Relaxed structures from a DFT study of an O vacancy holding one H in amorphous InGaZnO4

They can include metastable forms and reference structures, such as a clean host or a free molecule. Learned potentials proposed many of the starting structures, and made any amorphous part.

A periodic cell (Ga24HIn24O95Zn24, charge +1), relaxed in r2SCAN:
168
Lattice="12.9229 0 0 0 12.9229 0 0 0 12.9229" pbc="T T T"
O 1.857 6.853 0.023
O 5.806 0.697 0.085
Ga 11.198 1.966 0.059
O 9.672 2.949 0.133
O 8.507 8.351 0.072
Ga 6.966 5.022 0.208
Ga 12.739 10.745 0.272
O 8.782 5.521 0.618
In 3.789 0.434 0.654
O 1.586 4.006 0.676
O 11.247 9.849 0.744
O 10.89 0.177 0.898
Ga 9.652 7.107 0.973
O 6.464 10.478 1.069
Ga 3.375 4.143 1.201
In 6.777 8.409 1.239
O 3.442 11.082 1.342
O 4.685 8.201 1.369
O 8.076 12.895 1.4
Ga 0.076 0.659 1.634
O 12.08 2.351 1.693
O 6.892 3.8 1.677
O 0.335 11.734 1.664
Zn 6.614 1.141 1.822
O 2.004 0.851 1.875
In 9.164 3.922 1.943
In 12.806 4.377 1.943
Ga 1.84 6.927 1.894
O 3.269 5.806 2.224
Ga 5.182 11.105 2.163
Ga 9.645 12.871 2.276
O 4.965 12.894 2.497
O 10.359 7.639 2.56
Zn 10.908 9.528 2.629
Zn 2.087 11.785 2.556
O 3.627 3.204 2.8
O 0.399 6.279 2.838
O 7.219 7.159 2.767
O 2.27 8.518 2.765
O 10.94 4.501 2.941
Ga 4.086 8.529 3.046
O 10.252 11.421 3.258
O 9.577 1.483 3.364
O 12.699 0.713 3.581
In 1.984 2.12 3.647
Ga 6.723 3.713 3.567
O 6.508 1.861 3.678
O 4.921 10.111 3.69
Zn 11.091 6.322 3.798
In 11.426 2.41 3.855
O 0.461 3.462 3.881
O 8.449 4.29 3.902
Zn 3.781 4.891 3.856
O 12.253 9.727 4.098
Zn 4.903 0.914 4.224
Ga 6.374 6.624 4.247
Zn 1.299 9.374 4.222
O 5.643 4.94 4.331
O 1.6 11.294 4.302
O 4.765 7.655 4.533
In 12.334 11.86 4.533
Zn 8.168 1.339 4.743
O 3.137 1.002 4.847
Zn 0.975 6.322 4.773
O 7.951 9.678 4.81
Zn 9.136 11.186 4.832
H 4.969 11.46 4.965
Zn 6.035 9.437 5.278
O 2.757 5.534 5.378
O 10.361 7.563 5.436
O 12.226 5.668 5.469
Zn 9.257 3.965 5.636
O 1.54 8.028 5.62
O 4.98 12.197 5.61
Ga 8.665 8.231 5.699
Zn 11.673 8.936 5.727
O 7.198 7.115 5.819
O 8.116 12.592 5.797
O 11.037 2.941 5.87
Zn 12.865 3.878 5.941
Zn 3.409 7.379 5.912
O 7.793 2.744 5.999
O 10.791 11.683 6.043
In 2.59 12.27 5.991
O 1.718 3.037 6.395
O 0.549 12.805 6.414
Ga 2.855 4.408 6.846
O 2.726 10.39 6.827
Zn 6.481 12.214 6.834
Zn 10.996 6.185 6.86
O 4.525 3.785 7.319
Zn 1.367 9.136 7.304
O 12.381 9.622 7.347
O 9.675 4.825 7.424
O 8.642 8.716 7.493
Zn 4.429 9.88 7.482
In 9.357 12.434 7.565
Ga 7.627 2.249 7.711
O 4.109 7.734 7.7
O 2.905 0.605 7.848
In 0.97 1.62 7.796
In 6.52 8.091 7.808
In 12.293 11.709 7.77
O 6.217 1.037 7.875
O 12.747 3.552 8.119
O 9.235 1.477 8.202
In 10.815 2.833 8.195
O 2.252 5.436 8.278
In 4.39 1.992 8.359
O 11.345 7.211 8.406
O 12.011 0.886 8.557
Zn 5.732 4.663 8.629
In 10.383 9.093 8.615
O 7.507 11.77 8.564
O 6.873 6.216 8.69
Ga 8.491 5.202 8.82
O 10.463 11.216 8.828
O 7.458 3.63 8.898
Ga 2.954 7.033 8.951
O 1.456 8.146 9.059
O 4.235 10.856 9.2
Zn 0.771 4.661 9.295
O 0.862 11.692 9.437
Ga 12.7 7.529 9.589
Ga 6.438 12.882 9.724
In 2.908 12.472 9.773
O 6.314 8.716 9.902
O 4.685 3.542 10.009
O 4.73 0.753 10.068
O 1.534 1.456 10.078
O 10.283 3.699 10.112
Zn 8.142 10.678 10.141
O 9.052 8.978 10.281
O 8.975 6.013 10.399
O 11.895 9.009 10.363
In 12.613 0.407 10.529
O 12.813 5.961 10.539
O 3.774 6.511 10.511
Ga 5.203 10.044 10.525
Zn 0.45 10.206 10.535
O 7.37 1.205 10.7
O 1.869 4.319 10.975
Ga 3.704 4.721 10.976
In 7.645 7.485 10.991
O 6.417 11.397 10.999
In 8.779 2.634 11.088
O 10.572 1.083 11.306
In 10.738 5.381 11.399
In 5.614 2.221 11.566
O 11.994 11.602 11.664
O 7.052 3.752 11.809
O 4.069 9.288 11.78
In 10.305 9.179 11.949
O 9.023 11.197 11.912
O 2.958 12.223 11.886
In 1.717 2.438 11.983
Ga 0.861 5.458 12.204
Ga 10.337 12.364 12.163
O 1.209 9.905 12.323
O 0.076 1.296 12.508
O 6.338 6.735 12.528
In 4.107 7.202 12.546
O 10.84 7.175 12.464
Ga 2.927 10.496 12.571
O 3.657 2.391 12.712
O 4.298 4.99 12.717
O 12.192 4.668 12.777
Zn 7.229 11.903 12.826

A periodic cell (Ga24HIn24O95Zn24, charge +1), relaxed in HSE06:
168
Lattice="12.9229 0 0 0 12.9229 0 0 0 12.9229" pbc="T T T"
O 1.844 6.849 0.03
O 5.792 0.722 0.086
Ga 11.192 1.951 0.072
O 8.5 8.353 0.066
O 9.665 2.926 0.168
Ga 6.987 5.029 0.204
Ga 12.752 10.742 0.25
In 3.789 0.44 0.644
O 8.801 5.528 0.608
O 1.569 4.01 0.677
O 11.267 9.839 0.72
O 10.892 0.166 0.901
Ga 9.66 7.12 0.958
O 6.456 10.457 1.075
Ga 3.35 4.168 1.206
In 6.772 8.397 1.228
O 3.438 11.074 1.339
O 4.688 8.174 1.358
O 8.083 12.876 1.4
Ga 0.078 0.653 1.636
O 0.354 11.738 1.627
O 12.083 2.341 1.693
O 6.916 3.833 1.677
Zn 6.616 1.108 1.821
O 2.008 0.851 1.877
In 9.174 3.95 1.942
In 12.803 4.362 1.946
Ga 1.824 6.926 1.895
O 3.251 5.811 2.235
Ga 5.168 11.087 2.157
Ga 9.65 12.856 2.277
O 10.376 7.639 2.538
O 4.96 12.874 2.486
Zn 10.913 9.537 2.614
Zn 2.083 11.79 2.552
O 3.611 3.22 2.792
O 0.397 6.262 2.842
O 7.216 7.178 2.762
O 2.272 8.51 2.761
O 10.948 4.489 2.938
Ga 4.086 8.503 3.032
O 10.235 11.399 3.246
O 9.592 1.444 3.382
O 12.673 0.683 3.567
In 2.003 2.117 3.631
Ga 6.738 3.701 3.556
O 6.504 1.854 3.668
O 4.926 10.081 3.676
In 11.428 2.386 3.849
Zn 11.115 6.32 3.779
O 0.462 3.422 3.869
O 8.464 4.256 3.897
Zn 3.793 4.898 3.86
O 12.257 9.745 4.098
Zn 4.904 0.879 4.219
Ga 6.382 6.614 4.233
Zn 1.303 9.383 4.211
O 5.66 4.932 4.31
O 1.601 11.306 4.306
O 4.76 7.629 4.515
In 12.342 11.86 4.556
Zn 8.169 1.34 4.741
O 3.135 0.998 4.845
Zn 0.98 6.317 4.785
O 7.983 9.677 4.817
Zn 9.146 11.198 4.836
H 4.974 11.433 4.989
Zn 6.069 9.393 5.233
O 2.758 5.52 5.389
O 10.376 7.562 5.429
O 12.237 5.659 5.48
Zn 9.27 3.938 5.643
O 1.54 8.035 5.611
O 4.989 12.179 5.615
Ga 8.682 8.224 5.695
Zn 11.689 8.934 5.721
O 7.204 7.133 5.788
O 8.126 12.596 5.808
O 11.04 2.926 5.855
Zn 12.848 3.856 5.935
Zn 3.41 7.37 5.909
O 7.793 2.739 5.999
O 10.801 11.716 6.043
In 2.578 12.284 5.999
O 1.692 3.037 6.43
O 0.551 12.81 6.433
O 2.714 10.417 6.837
Zn 6.49 12.247 6.841
Ga 2.834 4.402 6.86
Zn 10.996 6.185 6.86
O 4.495 3.776 7.338
Zn 1.363 9.139 7.297
O 12.382 9.647 7.337
O 9.681 4.821 7.438
O 8.662 8.7 7.489
Zn 4.386 9.862 7.53
In 9.365 12.454 7.562
Ga 7.626 2.261 7.713
O 4.059 7.749 7.706
In 0.961 1.616 7.817
In 6.543 8.128 7.806
In 12.294 11.718 7.779
O 2.901 0.621 7.865
O 6.216 1.057 7.879
O 12.725 3.532 8.148
O 9.241 1.493 8.183
In 10.805 2.841 8.234
O 2.235 5.436 8.286
In 4.392 1.992 8.37
O 11.352 7.238 8.389
O 12.014 0.879 8.579
Zn 5.72 4.671 8.617
O 6.86 6.232 8.639
In 10.383 9.101 8.613
O 7.518 11.802 8.576
Ga 8.464 5.224 8.798
O 10.455 11.216 8.801
O 7.444 3.654 8.873
Ga 2.928 7.035 8.958
O 1.437 8.15 9.065
O 4.225 10.858 9.236
Zn 0.757 4.66 9.301
O 0.869 11.703 9.44
Ga 12.685 7.535 9.593
Ga 6.448 12.894 9.742
In 2.911 12.481 9.781
O 6.331 8.719 9.914
O 4.676 3.549 10.023
O 4.738 0.757 10.065
O 1.53 1.455 10.091
Zn 8.159 10.694 10.138
O 10.274 3.69 10.154
O 9.062 8.989 10.279
O 8.962 6.02 10.381
O 11.892 9.021 10.358
In 12.623 0.41 10.539
O 12.796 5.966 10.536
O 3.746 6.509 10.516
Ga 5.219 10.045 10.537
Zn 0.468 10.197 10.516
O 7.366 1.237 10.695
O 1.848 4.32 10.987
Ga 3.683 4.72 10.981
In 7.662 7.5 11
O 6.431 11.401 11.003
In 8.777 2.638 11.136
O 10.572 1.083 11.324
In 10.73 5.391 11.388
In 5.607 2.23 11.566
O 12.006 11.614 11.659
O 7.05 3.746 11.821
O 4.086 9.289 11.791
In 10.309 9.185 11.938
O 9.045 11.196 11.911
O 2.98 12.223 11.888
In 1.709 2.443 11.985
Ga 0.843 5.465 12.208
Ga 10.354 12.363 12.166
O 1.224 9.913 12.304
O 10.817 7.184 12.43
O 0.073 1.309 12.506
O 6.347 6.727 12.517
In 4.104 7.2 12.535
Ga 2.938 10.498 12.566
O 3.639 2.385 12.699
O 4.266 5.001 12.719
O 12.175 4.704 12.792
Zn 7.25 11.865 12.84
